Relaxed structures: Ag9In4 with Pt on 4 of 36 Ag sites and Bi on 2 of 16 In sites

The cell and atoms relaxed within their starting symmetry. The learned potential PET-MAD chose the sites of any additives.

The crystal (Ag32Bi2In14Pt4), relaxed in r2SCAN:
{"group": "Cm", "cell": {"a": 14.089, "b": 13.996, "c": 9.927, "beta": 90.47}, "sites": [["Ag", "2a", 0.0041, 0, 0.3631], ["Ag", "2a", 0.0077, 0.5, 0.14], ["Ag", "2a", 0.0977, 0, 0.9002], ["Ag", "2a", 0.1729, 0, 0.1688], ["Ag", "2a", 0.1965, 0, 0.4482], ["Ag", "2a", 0.3195, 0.5, 0.4665], ["Ag", "2a", 0.3237, 0.5, 0.1776], ["Ag", "2a", 0.3912, 0.5, 0.9012], ["Ag", "2a", 0.4879, 0.5, 0.6471], ["Ag", "2a", 0.4988, 0, 0.8586], ["Ag", "4b", 0.133, 0.3289, 0.8264], ["Ag", "4b", 0.1742, 0.1799, 0.0073], ["Ag", "4b", 0.1766, 0.3584, 0.1838], ["Ag", "4b", 0.1864, 0.324, 0.4896], ["Ag", "4b", 0.3192, 0.3182, 0.999], ["Ag", "4b", 0.3248, 0.1365, 0.1831], ["Ag", "4b", 0.3251, 0.1784, 0.4904], ["Ag", "4b", 0.3686, 0.1714, 0.8184], ["Ag", "4b", 0.4876, 0.3161, 0.5363], ["Ag", "4b", 0.4942, 0.3265, 0.8304], ["Ag", "4b", 0.4971, 0.3973, 0.1067], ["Bi", "4b", 0.1783, 0.1327, 0.6883], ["In", "2a", 0.121, 0.5, 0.3814], ["In", "2a", 0.1901, 0.5, 0.959], ["In", "2a", 0.3065, 0, 0.9517], ["In", "2a", 0.3926, 0, 0.3779], ["In", "4b", 0.0065, 0.3819, 0.6129], ["In", "4b", 0.1288, 0.1752, 0.3116], ["In", "4b", 0.3175, 0.3665, 0.6978], ["In", "4b", 0.3676, 0.3223, 0.3025], ["In", "4b", 0.4989, 0.1928, 0.0504], ["Pt", "2a", 0.1684, 0.5, 0.6668], ["Pt", "2a", 0.3463, 0, 0.6555], ["Pt", "4b", 0.0029, 0.3317, 0.3333]]}
